Relaxed point defects in Na3Ca2SbS6 (C2/m)

Each is one defect in a periodic cell, named by the atoms that it adds and removes. Nearby atoms may have rearranged, and its site needn't be the most stable one. Unless it was free, the lattice is the bulk crystal's, which may come from another functional.

S in place of one Na atom (Ca8Na11S25Sb4, charge -1), relaxed in r2SCAN:
48
Lattice="-5.7321 -5.9536 6.6064 -5.7321 5.9536 6.6064 -8.0069 -5.9536 -6.5912" pbc="T T T"
Ca -9.173 -4.063 -3.133
S -11.547 -7.777 -1.831
S -11.583 -4.136 -1.799
S -8.078 -1.822 -1.809
S -7.943 -6.01 -1.705
Na -10.311 -5.987 -0.022
Na -6.834 -4.053 -0.028
Na -13.711 -4.024 0.048
Na -10.299 -1.924 0.028
Na -3.448 -1.938 -0.049
Na -0.092 -0.052 -0.007
Na -6.893 -0.012 0.05
S -14.113 -8.35 0.507
S -12.871 -9.721 1.52
S -12.562 -1.905 1.686
S -9.228 0.021 1.724
S -9.056 -7.767 1.792
S -9.042 -4.119 1.76
S -5.583 -1.815 1.799
S -12.693 -5.852 1.924
S -2.5 0.019 1.852
Ca -11.418 -7.917 3.338
Sb -8.033 -5.954 3.258
Ca -4.572 -3.975 3.29
Ca -11.409 -3.861 3.288
Ca -14.856 -1.97 3.279
Ca -7.992 -1.954 3.26
Sb -4.593 -0.029 3.32
Ca -8.045 1.969 3.29
Sb -14.716 -5.839 3.356
Sb -11.408 -0.051 3.371
S -16.913 -6.033 4.664
S -10.107 -5.909 4.737
S -7.015 -4.222 4.711
S -6.661 0.015 4.74
S -10.354 -1.789 4.845
S -6.991 4.14 4.777
S -13.813 -4.089 4.854
S -10.314 1.97 4.918
Na -9.153 0.098 6.546
Na -9.136 -4.067 6.573
Na -16.07 -4.033 6.573
Na -12.598 -1.928 6.615
S -7.665 -1.873 8.311
S -11.313 -4.14 8.396
S -11.614 -0.034 8.415
S -7.899 1.774 8.413
Ca -10.42 -2.031 9.95

S in place of one Na atom (Ca8Na11S25Sb4, charge -3), loosely relaxed in r2SCAN:
48
Lattice="-5.7321 -5.9536 6.6064 -5.7321 5.9536 6.6064 -8.0069 -5.9536 -6.5912" pbc="T T T"
Ca -9.153 -4.004 -3.173
S -11.535 -7.765 -1.823
S -11.565 -4.114 -1.815
S -7.96 -5.994 -1.736
S -7.999 -1.967 -1.7
Na -10.329 -5.958 0.024
Na -6.867 -4.027 -0.05
Na -3.433 -1.995 0
Na -10.269 -1.906 0.02
Na -6.881 -0.026 0.017
Na -13.731 -4.01 0.066
S -12.846 -9.722 1.455
S -12.553 -1.925 1.717
S -9.207 0.025 1.749
S -9.055 -7.776 1.798
S -12.601 -5.878 1.834
S -9.066 -4.061 1.761
S -5.601 -1.804 1.829
S -2.501 0.018 1.866
Ca -11.457 -7.894 3.348
Sb -8.043 -5.934 3.287
Sb -14.726 -5.834 3.342
Ca -4.539 -3.997 3.3
Ca -11.428 -3.908 3.288
Ca -14.858 -2.001 3.274
Ca -7.996 -1.961 3.281
Sb -4.58 -0.021 3.324
Ca -8.044 1.987 3.307
Sb -11.419 -0.044 3.368
S -6.654 0.019 4.75
S -10.16 -5.921 4.794
S -6.991 -4.176 4.817
S -10.363 -1.779 4.836
S -6.999 4.088 4.838
S -17.142 -5.99 4.855
S -13.774 -4.029 4.91
S -10.315 1.953 4.892
Na -5.691 5.863 6.537
Na -16.05 -4.06 6.557
Na -9.172 -4.091 6.595
Na -12.621 -1.912 6.6
Na -9.167 0.116 6.593
S -6.024 -2.446 6.916
S -7.717 -2.07 8.016
S -7.976 1.93 8.312
S -11.319 -4.119 8.43
S -11.551 -0.027 8.377
Ca -10.434 -1.964 10.007

S in place of one Na atom (Ca8Na11S25Sb4, charge +2, atomic moments summing to 0.6 μB), relaxed in r2SCAN:
48
Lattice="-5.7321 -5.9536 6.6064 -5.7321 5.9536 6.6064 -8.0069 -5.9536 -6.5912" pbc="T T T"
Ca -9.055 -3.993 -3.355
S -7.795 -5.953 -1.871
S -11.52 -4.178 -1.911
S -8.117 -1.791 -1.878
S -11.536 -7.689 -1.848
Na -3.483 -1.978 -0.066
Na -10.269 -5.953 -0.017
Na -6.885 -4.06 -0.007
Na -10.223 -1.943 0.045
Na -6.862 -0.044 0.024
Na -13.678 -3.875 0.063
S -2.36 -0.014 1.677
S -12.423 -10.154 1.788
S -9.023 -7.769 1.787
S -9.038 -4.163 1.792
S -12.444 -1.815 1.791
S -12.805 -5.895 1.865
S -5.599 -1.791 1.881
S -9.293 -0.024 1.926
S -5.637 1.699 1.924
Sb -4.272 -0.049 3.106
Ca -11.446 -7.958 3.238
Sb -8.036 -5.973 3.298
Ca -11.397 -3.925 3.312
Ca -8.03 -2.07 3.348
Ca -14.828 -1.995 3.281
Sb -11.434 -0.003 3.302
Ca -8.089 2.039 3.329
Sb -14.772 -5.791 3.427
Ca -4.586 -3.978 3.353
S -16.907 -6.042 4.701
S -10.122 -5.988 4.721
S -7.001 -4.243 4.783
S -10.43 -1.805 4.83
S -10.447 1.839 4.802
S -6.984 4.103 4.841
S -13.79 -4.093 4.873
S -6.919 -0.22 5.274
Na -9.22 -4.048 6.515
Na -19.384 -5.953 6.582
Na -16.008 -4.081 6.646
Na -12.61 -1.874 6.586
S -6.378 -1.592 6.646
Na -9.432 0.097 6.652
S -7.802 -1.824 8.089
S -7.901 1.77 8.445
S -11.657 -0.015 8.463
Ca -10.438 -2.008 9.948

S in place of one Na atom (Ca8Na11S25Sb4, charge +4, atomic moments summing to 0.6 μB), loosely relaxed in r2SCAN:
48
Lattice="-5.7321 -5.9536 6.6064 -5.7321 5.9536 6.6064 -8.0069 -5.9536 -6.5912" pbc="T T T"
Ca -9.146 -3.951 -3.294
S -7.742 -5.965 -1.904
S -8.165 -1.7 -1.854
S -11.551 -7.778 -1.768
S -11.531 -4.181 -1.817
S -13.528 -0.56 -0.171
Na -10.217 -5.997 -0.066
Na -10.269 -1.989 -0.019
Na -6.807 -4.001 0.051
Na -3.468 -1.857 0.052
S -12.813 -1.812 1.318
S -12.632 -5.985 1.703
S -9.122 -4.045 1.662
S -5.62 -1.802 1.811
S -9.453 0.049 1.849
S -12.438 -10.08 1.935
S -8.958 -7.721 1.946
S -2.56 0.015 1.915
Sb -14.576 -5.964 3.06
Sb -8.119 -5.692 3.156
Ca -8.038 -1.952 3.247
Ca -11.424 -3.987 3.279
Ca -14.957 -1.997 3.296
Sb -4.626 -0.029 3.339
Ca -7.981 1.932 3.298
Ca -11.39 -7.915 3.362
Ca -4.649 -3.944 3.376
Sb -11.31 0.28 3.483
S -10.052 -5.894 4.746
S -13.874 -4.191 4.698
S -7.082 -4.107 4.748
S -10.5 -1.751 4.67
S -6.69 -0.042 4.767
S -10.3 1.918 4.953
S -6.746 4.202 5.208
S -17.608 -6.054 5.28
Na -5.762 1.832 6.547
Na -12.572 -5.912 6.617
Na -16.084 -3.958 6.609
Na -9.15 -4.034 6.646
Na -5.745 -2.023 6.555
Na -9.144 -0.052 6.602
Na -12.565 -1.959 6.654
S -11.356 -4.146 8.447
S -7.9 -1.773 8.478
S -11.701 0.008 8.528
S -7.971 1.673 8.527
Ca -10.314 -2.03 9.908

S in place of one Na atom (Ca8Na11S25Sb4, charge -2, atomic moments summing to 0.7 μB), relaxed in r2SCAN:
48
Lattice="-5.7321 -5.9536 6.6064 -5.7321 5.9536 6.6064 -8.0069 -5.9536 -6.5912" pbc="T T T"
Ca -9.161 -4.036 -3.172
S -11.542 -7.774 -1.82
S -11.571 -4.122 -1.812
S -8.046 -1.903 -1.753
S -7.955 -6.001 -1.721
Na -10.325 -5.971 0.003
Na -6.862 -4.032 -0.044
Na -3.431 -1.982 -0.014
Na -10.277 -1.919 0.029
Na -6.89 -0.017 0.039
Na -13.721 -4.009 0.059
S -14.047 -8.358 0.392
S -12.848 -9.715 1.466
S -12.557 -1.916 1.703
S -9.217 0.021 1.744
S -9.054 -7.764 1.804
S -9.053 -4.095 1.767
S -5.598 -1.81 1.816
S -12.641 -5.858 1.881
S -2.507 0.009 1.855
Ca -11.445 -7.908 3.34
Sb -8.039 -5.942 3.28
Ca -4.561 -3.981 3.301
Ca -11.419 -3.881 3.297
Ca -14.858 -1.985 3.278
Ca -7.997 -1.958 3.278
Sb -4.584 -0.028 3.324
Ca -8.048 1.978 3.302
Sb -14.725 -5.84 3.351
Sb -11.417 -0.046 3.373
S -6.657 0.022 4.749
S -17.036 -6.01 4.768
S -10.136 -5.924 4.766
S -7.011 -4.205 4.766
S -10.363 -1.778 4.846
S -6.992 4.119 4.805
S -13.793 -4.058 4.884
S -10.32 1.964 4.907
Na -5.688 5.882 6.531
Na -16.052 -4.052 6.566
Na -9.157 -4.082 6.589
Na -12.611 -1.915 6.615
Na -9.174 0.109 6.582
S -7.698 -1.997 8.124
S -11.32 -4.133 8.417
S -11.593 -0.024 8.402
S -7.946 1.855 8.367
Ca -10.425 -1.998 9.97

S in place of one Na atom (Ca8Na11S25Sb4, charge -4, atomic moments summing to 0.6 μB), loosely relaxed in r2SCAN:
48
Lattice="-5.7321 -5.9536 6.6064 -5.7321 5.9536 6.6064 -8.0069 -5.9536 -6.5912" pbc="T T T"
Ca -9.167 -4.025 -3.164
S -11.488 -7.848 -1.757
S -7.94 -5.998 -1.711
S -11.516 -4.027 -1.747
S -7.994 -1.959 -1.709
Na -10.342 -5.953 0
Na -13.732 -4.023 0.043
Na -6.841 -3.993 -0.022
Na -3.438 -1.987 0.014
Na -10.291 -1.935 -0.004
Na -6.864 -0.023 0.033
S -12.841 -9.709 1.458
S -12.556 -1.926 1.723
S -9.222 0.025 1.729
S -9.069 -7.767 1.792
S -12.6 -5.874 1.84
S -9.074 -4.073 1.766
S -5.645 -1.885 1.77
S -2.394 0.01 1.812
Ca -11.456 -7.894 3.345
Sb -8.029 -5.941 3.281
Ca -4.538 -3.978 3.306
Ca -11.43 -3.902 3.29
Ca -14.868 -1.99 3.287
Ca -7.987 -1.947 3.266
Sb -4.577 -0.039 3.336
Ca -8.03 1.978 3.287
Sb -14.739 -5.834 3.35
Sb -11.428 -0.048 3.362
S -10.158 -5.921 4.788
S -7.002 -4.167 4.809
S -10.368 -1.775 4.828
S -6.754 0.013 4.796
S -7.003 4.078 4.835
S -17.148 -5.986 4.852
S -13.767 -4.039 4.907
S -10.318 1.952 4.876
Na -16.059 -4.02 6.54
Na -9.177 -4.114 6.621
Na -12.595 -1.943 6.637
Na -9.13 0.121 6.572
Na -5.735 5.867 6.557
S -6.019 -2.435 6.913
S -7.716 -2.078 8.023
S -7.97 1.937 8.319
S -11.369 -4.033 8.357
S -11.545 -0.018 8.382
Ca -10.433 -1.985 10.004

S in place of one Ca atom (Ca7Na12S25Sb4, charge +2), loosely relaxed in r2SCAN:
48
Lattice="-5.7321 -5.9536 6.6064 -5.7321 5.9536 6.6064 -8.0069 -5.9536 -6.5912" pbc="T T T"
S -9.14 -3.963 -2.627
S -11.565 -7.757 -1.822
S -8.136 -5.595 -1.812
S -11.041 -4.013 -1.767
S -8.218 -2.289 -1.796
Na -3.442 -1.938 -0.066
Na -10.32 -5.994 0.097
Na -6.846 -4.035 0.091
Na -10.293 -1.914 0.072
Na -0.081 0.036 0.066
S -5.718 -1.915 1.725
S -12.416 -10.116 1.753
S -9.045 -7.758 1.821
S -12.867 -5.951 1.848
S -12.495 -1.75 1.835
S -2.54 -0.068 1.847
S -9.216 -0.012 1.788
S -9.056 -4.142 1.872
Sb -15.068 -5.813 3.048
Sb -4.611 -0.23 3.083
Sb -11.27 0.1 3.086
Ca -11.467 -7.974 3.261
Sb -8.023 -5.948 3.324
Ca -11.455 -3.97 3.304
Ca -4.627 -3.992 3.337
Ca -14.887 -1.95 3.339
Ca -7.972 2.031 3.316
Ca -8.041 -1.993 3.398
S -16.9 -5.96 4.724
S -13.872 -4.286 4.737
S -6.463 0.082 4.721
S -10.415 1.792 4.744
S -10.132 -5.977 4.765
S -7.001 -4.15 4.833
S -10.604 -1.677 4.759
S -6.93 4.152 4.813
Na -12.505 -5.91 6.609
Na -15.993 -4.024 6.574
Na -5.747 -1.971 6.613
Na -9.316 0.042 6.627
Na -5.761 2.031 6.641
Na -9.096 -4.071 6.67
Na -12.554 -2.041 6.755
S -7.955 -1.719 8.325
S -7.991 1.953 8.316
S -11.291 -4.175 8.42
S -11.683 -0.025 8.471
Ca -10.253 -1.999 9.891

S in place of one Ca atom (Ca7Na12S25Sb4, charge -2), loosely relaxed in r2SCAN:
48
Lattice="-5.7321 -5.9536 6.6064 -5.7321 5.9536 6.6064 -8.0069 -5.9536 -6.5912" pbc="T T T"
S -9.149 -4.585 -3.294
S -8.124 -5.734 -1.962
S -8.091 -1.765 -1.772
S -11.473 -7.847 -1.687
S -11.678 -4.032 -1.589
Na -3.526 -2.099 -0.105
Na -10.327 -2.001 -0.072
Na -10.426 -5.919 0.04
Na -6.845 -3.865 0.029
Na -6.838 0.003 0.023
Na -13.708 -7.95 0.098
Na -13.803 -3.987 0.098
S -12.359 -9.985 1.613
S -12.566 -1.892 1.713
S -5.654 -1.866 1.732
S -9.065 -7.728 1.806
S -9.065 -4.154 1.818
S -9.275 -0.016 1.764
S -12.806 -5.937 1.88
S -2.172 0.221 1.97
Sb -11.371 0.064 3.136
Ca -11.488 -7.973 3.315
Sb -14.886 -6.041 3.314
Sb -8.013 -5.954 3.307
Ca -11.442 -3.913 3.314
Ca -4.591 -3.914 3.301
Ca -14.886 -2.095 3.315
Ca -8.016 -1.993 3.307
Ca -8.013 2.003 3.307
Sb -4.662 0.066 3.481
S -16.965 -5.94 4.753
S -10.07 -5.942 4.784
S -6.97 -4.151 4.8
S -13.805 -4.146 4.808
S -6.965 4.18 4.81
S -10.385 -1.859 4.884
S -6.758 -0.016 4.854
S -10.347 1.898 4.861
Na -15.963 -3.992 6.531
Na -19.345 -5.919 6.591
Na -9.189 -3.864 6.586
Na -9.193 0.006 6.592
Na -12.508 -2.097 6.717
S -11.414 -4.055 8.356
S -7.941 -1.768 8.386
S -11.693 0.012 8.433
S -7.96 1.81 8.413
Ca -10.277 -2.021 9.904

S in place of one Ca atom (Ca7Na12S25Sb4, charge -4), loosely relaxed in r2SCAN:
48
Lattice="-5.7321 -5.9536 6.6064 -5.7321 5.9536 6.6064 -8.0069 -5.9536 -6.5912" pbc="T T T"
S -9.13 -4.586 -3.301
S -8.151 -5.754 -1.979
S -11.484 -7.865 -1.681
S -8.027 -1.891 -1.69
S -11.718 -4.031 -1.581
Na -3.554 -2.084 -0.083
Na -10.349 -1.972 -0.114
Na -6.865 -3.851 -0.001
Na -13.692 -7.937 0.128
Na -10.44 -5.929 0.062
Na -13.815 -4.038 0.174
S -12.32 -9.993 1.612
S -12.545 -1.897 1.72
S -5.716 -1.846 1.738
S -9.034 -7.724 1.828
S -12.614 -5.969 1.798
S -9.066 -4.14 1.823
S -9.28 -0.02 1.769
S -2.13 0.198 1.987
Sb -11.364 0.053 3.145
Ca -11.495 -7.952 3.312
Sb -14.886 -6.167 3.313
Sb -8.017 -5.938 3.305
Ca -11.481 -3.935 3.344
Ca -4.557 -3.93 3.267
Ca -14.886 -2.183 3.32
Ca -8.01 -1.998 3.304
Ca -8.013 2.002 3.305
Sb -4.658 0.063 3.488
S -17.164 -5.967 4.828
S -10.065 -5.933 4.809
S -6.976 -4.14 4.792
S -10.347 1.891 4.829
S -7.001 4.183 4.783
S -10.328 -1.829 4.863
S -6.759 -0.019 4.854
S -13.656 -3.899 5.01
Na -15.959 -4.052 6.456
Na -19.338 -5.932 6.561
Na -12.598 -5.912 6.616
Na -9.169 -3.86 6.62
Na -9.157 0.041 6.615
Na -12.487 -2.086 6.701
S -8.108 2.062 8.212
S -8.001 -1.9 8.304
S -11.416 -4.055 8.387
S -11.703 0.019 8.408
Ca -10.268 -2.001 9.908

S in place of one Ca atom (Ca7Na12S25Sb4, charge +1, atomic moments summing to 0.6 μB), loosely relaxed in r2SCAN:
48
Lattice="-5.7321 -5.9536 6.6064 -5.7321 5.9536 6.6064 -8.0069 -5.9536 -6.5912" pbc="T T T"
S -9.174 -3.963 -2.604
S -11.545 -7.749 -1.839
S -8.216 -5.578 -1.773
S -11.104 -3.99 -1.762
S -8.241 -2.293 -1.774
Na -3.47 -1.961 -0.104
Na -13.724 -7.972 0.057
Na -10.353 -5.974 0.115
Na -6.814 -4.031 0.078
Na -13.747 -3.908 0.073
Na -10.323 -1.897 0.088
Na -0.065 0.031 0.076
S -12.418 -10.055 1.679
S -12.54 -1.865 1.738
S -5.715 -1.903 1.736
S -9.035 -7.761 1.802
S -2.561 -0.054 1.81
S -9.197 -0.005 1.792
S -12.859 -5.962 1.867
S -9.039 -4.146 1.86
Sb -15.061 -5.801 3.047
Sb -4.604 -0.216 3.092
Sb -11.298 0.099 3.102
Ca -11.468 -8.009 3.262
Sb -8.028 -5.957 3.318
Ca -4.621 -3.983 3.33
Ca -11.441 -3.938 3.302
Ca -14.864 -1.935 3.29
Ca -7.984 2.023 3.338
Ca -8.052 -1.991 3.418
S -10.137 -5.982 4.742
S -16.901 -5.948 4.721
S -13.865 -4.266 4.735
S -6.447 0.078 4.741
S -6.981 -4.169 4.82
S -10.36 1.864 4.811
S -6.923 4.162 4.806
S -10.466 -1.833 4.866
Na -12.53 -5.903 6.624
Na -15.968 -4.021 6.59
Na -9.147 -4.017 6.596
Na -9.329 0.033 6.613
Na -12.513 -2.062 6.736
S -7.956 -1.707 8.335
S -8.003 1.946 8.308
S -11.298 -4.173 8.432
S -11.681 -0.023 8.466
Ca -10.263 -1.987 9.887

S in place of one Ca atom (Ca7Na12S25Sb4, charge -1, atomic moments summing to 0.6 μB), loosely relaxed in r2SCAN:
48
Lattice="-5.7321 -5.9536 6.6064 -5.7321 5.9536 6.6064 -8.0069 -5.9536 -6.5912" pbc="T T T"
S -9.152 -4.614 -3.293
S -8.046 -5.761 -2.015
S -8.09 -1.781 -1.783
S -11.501 -7.79 -1.715
S -11.733 -4.061 -1.595
Na -3.51 -2.099 -0.117
Na -10.306 -2.006 -0.076
Na -10.401 -5.905 0.046
Na -6.862 -3.873 0.017
Na -13.735 -7.963 0.097
S -12.304 -10.011 1.62
S -12.538 -1.838 1.739
S -9.059 -7.727 1.808
S -9.056 -4.142 1.815
S -5.589 -1.803 1.783
S -9.275 -0.021 1.778
S -12.822 -5.94 1.864
S -2.254 0.191 2.024
Sb -11.365 0.072 3.117
Ca -11.49 -7.957 3.304
Sb -14.886 -6.046 3.315
Sb -8.017 -5.952 3.307
Ca -11.448 -3.93 3.299
Ca -4.581 -3.929 3.315
Ca -14.886 -2.108 3.315
Ca -8.016 -1.997 3.307
Ca -8.013 2.01 3.308
Sb -4.67 0.074 3.499
S -16.953 -5.939 4.765
S -10.074 -5.933 4.781
S -13.801 -4.148 4.805
S -6.974 -4.143 4.797
S -10.446 -1.801 4.833
S -6.759 -0.023 4.84
S -10.385 1.859 4.825
S -6.97 4.183 4.808
Na -15.934 -3.991 6.534
Na -12.553 -5.951 6.599
Na -19.368 -5.901 6.586
Na -9.164 -3.875 6.597
Na -9.21 0.003 6.625
Na -12.523 -2.093 6.731
Na -5.831 1.964 6.686
S -11.376 -4.093 8.392
S -7.941 -1.783 8.398
S -11.691 0.022 8.442
S -7.961 1.806 8.417
Ca -10.274 -2.006 9.918

S in place of one Ca atom (Ca7Na12S25Sb4, charge -3, atomic moments summing to 0.7 μB), loosely relaxed in r2SCAN:
48
Lattice="-5.7321 -5.9536 6.6064 -5.7321 5.9536 6.6064 -8.0069 -5.9536 -6.5912" pbc="T T T"
S -9.147 -4.61 -3.295
S -8.122 -5.748 -1.99
S -11.485 -7.839 -1.689
S -8.056 -1.828 -1.718
S -11.737 -4.042 -1.575
Na -3.507 -2.103 -0.06
Na -10.343 -1.982 -0.098
Na -6.871 -3.858 -0.006
Na -13.698 -7.943 0.114
Na -10.448 -5.919 0.075
Na -13.831 -4.035 0.143
S -12.302 -9.997 1.6
S -12.548 -1.882 1.717
S -5.684 -1.835 1.742
S -9.051 -7.719 1.824
S -12.702 -5.958 1.838
S -9.07 -4.141 1.817
S -9.264 -0.027 1.762
S -2.169 0.203 1.992
Sb -11.357 0.061 3.125
Ca -11.488 -7.968 3.315
Sb -14.884 -6.129 3.315
Sb -8.017 -5.941 3.305
Ca -11.458 -3.921 3.339
Ca -4.576 -3.916 3.278
Ca -14.884 -2.142 3.317
Ca -8.014 -1.999 3.309
Ca -8.014 2.004 3.306
Sb -4.672 0.062 3.493
S -17.071 -5.954 4.789
S -10.064 -5.942 4.804
S -6.966 -4.146 4.798
S -10.35 1.887 4.837
S -6.983 4.189 4.789
S -13.713 -3.993 4.934
S -10.358 -1.826 4.869
S -6.77 -0.024 4.855
Na -15.941 -4.038 6.491
Na -19.324 -5.925 6.556
Na -12.577 -5.92 6.61
Na -9.162 -3.865 6.62
Na -9.176 0.037 6.607
Na -12.532 -2.099 6.682
S -7.975 -1.829 8.331
S -8.052 1.96 8.294
S -11.41 -4.063 8.38
S -11.7 0.016 8.42
Ca -10.275 -2.015 9.906

S in place of one Ca atom (Ca7Na12S25Sb4, charge -5, atomic moments summing to 0.7 μB), loosely relaxed in r2SCAN:
48
Lattice="-5.7321 -5.9536 6.6064 -5.7321 5.9536 6.6064 -8.0069 -5.9536 -6.5912" pbc="T T T"
S -9.148 -4.523 -3.293
S -8.2 -5.739 -1.924
S -11.48 -7.894 -1.675
S -8.032 -1.901 -1.697
S -11.745 -4.003 -1.543
Na -3.548 -2.096 -0.069
Na -10.35 -1.983 -0.102
Na -10.447 -5.932 0.038
Na -6.854 -3.856 -0.009
Na -13.69 -7.934 0.125
Na -13.819 -4.046 0.174
S -12.293 -9.952 1.567
S -12.561 -1.941 1.701
S -5.735 -1.899 1.707
S -9.225 -0.026 1.748
S -9.044 -7.724 1.829
S -12.606 -5.967 1.814
S -9.072 -4.15 1.822
S -2.101 0.215 1.937
Sb -11.369 0.072 3.114
Ca -11.5 -7.969 3.316
Sb -14.883 -6.14 3.315
Sb -8.016 -5.946 3.306
Ca -4.555 -3.917 3.262
Ca -14.886 -2.132 3.316
Ca -8.016 -2.003 3.306
Ca -8.013 1.992 3.306
Ca -11.476 -3.917 3.353
Sb -4.663 0.074 3.507
S -17.166 -5.97 4.815
S -10.068 -5.942 4.804
S -6.961 -4.151 4.789
S -6.988 4.183 4.783
S -10.301 -1.894 4.906
S -6.811 -0.028 4.868
S -10.323 1.928 4.856
S -13.673 -3.9 4.99
Na -15.953 -4.045 6.454
Na -19.324 -5.932 6.594
Na -12.6 -5.922 6.614
Na -9.172 -3.855 6.622
Na -9.166 0.033 6.609
Na -12.486 -2.095 6.688
S -8.09 2.054 8.233
S -7.998 -1.902 8.31
S -11.436 -4.027 8.363
S -11.695 0.013 8.416
Ca -10.264 -2.018 9.904

S in place of one Sb atom (Ca8Na12S25Sb3, charge +1), loosely relaxed in r2SCAN:
48
Lattice="-5.7321 -5.9536 6.6064 -5.7321 5.9536 6.6064 -8.0069 -5.9536 -6.5912" pbc="T T T"
Ca -9.156 -3.953 -3.292
S -11.553 -7.741 -1.779
S -7.794 -5.946 -1.836
S -11.543 -4.158 -1.77
Na -10.17 -5.953 -0.075
Na -3.489 -1.875 -0.053
Na -13.747 -7.876 0.03
Na -10.294 -1.927 0.004
Na -6.815 -4.078 0.07
Na -0.137 -0.003 0.09
S -12.493 -10.117 1.803
S -9.054 -7.748 1.801
S -9.061 -4.153 1.793
S -12.499 -1.8 1.793
S -5.601 -1.813 1.819
S -9.379 0.001 1.863
S -2.515 -0.003 1.855
S -13.026 -5.947 1.989
Ca -11.467 -7.945 3.273
S -14.891 -5.961 3.32
Sb -8.02 -5.942 3.308
Ca -11.461 -3.954 3.277
Ca -4.577 -3.962 3.342
Ca -14.883 -1.995 3.319
Ca -8.02 -2.007 3.31
Sb -11.458 -0.012 3.302
Sb -4.588 0.015 3.315
Ca -8.014 2 3.309
S -16.759 -5.956 4.646
S -13.935 -7.594 4.663
S -10.12 -5.956 4.719
S -13.938 -4.322 4.658
S -6.977 -4.155 4.827
S -10.429 -1.814 4.812
S -6.661 -0.007 4.758
S -10.438 1.814 4.8
S -6.984 4.162 4.814
Na -12.606 -5.959 6.606
Na -9.214 -4.089 6.557
Na -16.027 -4.031 6.606
Na -9.16 0.008 6.616
Na -5.746 1.928 6.608
Na -12.554 -1.869 6.665
S -11.34 -4.133 8.408
S -11.651 -0.007 8.505
S -7.836 -1.636 8.56
S -7.828 1.634 8.568
Ca -10.306 -2.001 9.947

S in place of one Sb atom (Ca8Na12S25Sb3, charge +2, atomic moments summing to 0.6 μB), relaxed in r2SCAN:
48
Lattice="-5.7321 -5.9536 6.6064 -5.7321 5.9536 6.6064 -8.0069 -5.9536 -6.5912" pbc="T T T"
Ca -9.151 -3.977 -3.29
S -11.542 -7.744 -1.768
S -7.778 -5.955 -1.835
S -11.538 -4.16 -1.773
Na -10.137 -5.957 -0.09
Na -3.509 -1.867 -0.062
Na -10.302 -1.957 0.023
Na -6.879 -0.005 0.012
Na -6.797 -4.085 0.073
Na -0.167 0.001 0.102
S -12.504 -10.116 1.794
S -9.044 -7.751 1.799
S -9.045 -4.159 1.796
S -12.507 -1.794 1.803
S -5.608 -1.811 1.813
S -9.392 0 1.847
S -2.527 0.001 1.847
S -13.043 -5.953 2.027
Ca -11.441 -7.986 3.27
S -14.889 -5.953 3.316
Sb -8.02 -5.953 3.309
Ca -11.434 -3.922 3.272
Ca -4.598 -3.921 3.348
Ca -14.893 -1.977 3.317
Ca -8.019 -1.989 3.309
Sb -11.451 0.002 3.3
Sb -4.586 0.001 3.317
Ca -8.019 1.987 3.309
S -13.952 -7.567 4.637
S -16.736 -5.954 4.606
S -13.95 -4.341 4.632
S -10.144 -5.955 4.688
S -6.992 -4.157 4.82
S -10.429 -1.807 4.807
S -6.645 0 4.773
S -10.43 1.811 4.806
S -6.994 4.159 4.82
Na -9.241 -4.086 6.543
Na -16.035 -3.994 6.63
Na -5.734 -1.96 6.596
Na -9.158 0.005 6.606
Na -5.736 1.959 6.596
Na -12.53 -1.868 6.681
S -11.343 -4.145 8.417
S -11.629 0.001 8.535
S -7.821 -1.613 8.593
S -7.82 1.613 8.586
Ca -10.337 -2.033 9.953

Na in place of one S atom (Ca8Na13S23Sb4, charge +1), loosely relaxed in r2SCAN:
48
Lattice="-5.7321 -5.9536 6.6064 -5.7321 5.9536 6.6064 -8.0069 -5.9536 -6.5912" pbc="T T T"
Ca -9.178 -3.813 -3.492
S -11.442 -7.759 -1.811
S -11.437 -4.157 -1.81
S -8.137 -1.832 -1.805
Na -7.952 -5.959 -0.095
Na -3.423 -1.921 -0.077
Na -10.351 -1.947 -0.004
Na -6.886 -0.009 0
Na -6.583 -3.409 0.113
Na -10.892 -5.958 0.195
S -12.583 -9.977 1.654
S -9.024 -7.754 1.669
S -9.024 -4.16 1.666
S -12.585 -1.934 1.656
S -12.889 -5.958 1.9
S -5.583 -1.753 1.862
S -9.439 -0.004 1.882
S -2.444 -0.005 1.875
Ca -14.91 -2.15 3.119
Sb -11.501 -0.001 3.245
Ca -11.458 -7.998 3.262
Sb -14.951 -5.962 3.296
Sb -8.021 -5.955 3.281
Ca -4.59 -3.969 3.283
Ca -11.457 -3.915 3.259
Sb -4.517 -0.002 3.348
Ca -8.055 -1.987 3.357
Ca -8.055 1.979 3.358
S -10.099 -5.957 4.661
S -6.965 -4.181 4.734
S -6.965 4.175 4.731
S -16.981 -5.958 4.753
S -13.868 -4.136 4.802
S -6.592 -0.003 4.777
S -10.378 -1.944 4.895
S -10.378 1.94 4.896
Na -9.153 -4.042 6.529
Na -9.232 -0.002 6.527
Na -16.08 -4.012 6.604
Na -5.738 -1.999 6.591
Na -5.737 1.996 6.591
Na -12.313 -2.561 6.708
S -7.987 -1.754 8.345
S -11.708 -0.004 8.334
S -7.986 1.743 8.348
S -11.318 -4.207 8.467
Ca -10.32 -1.995 9.888
Na -11.449 -0.003 13.194
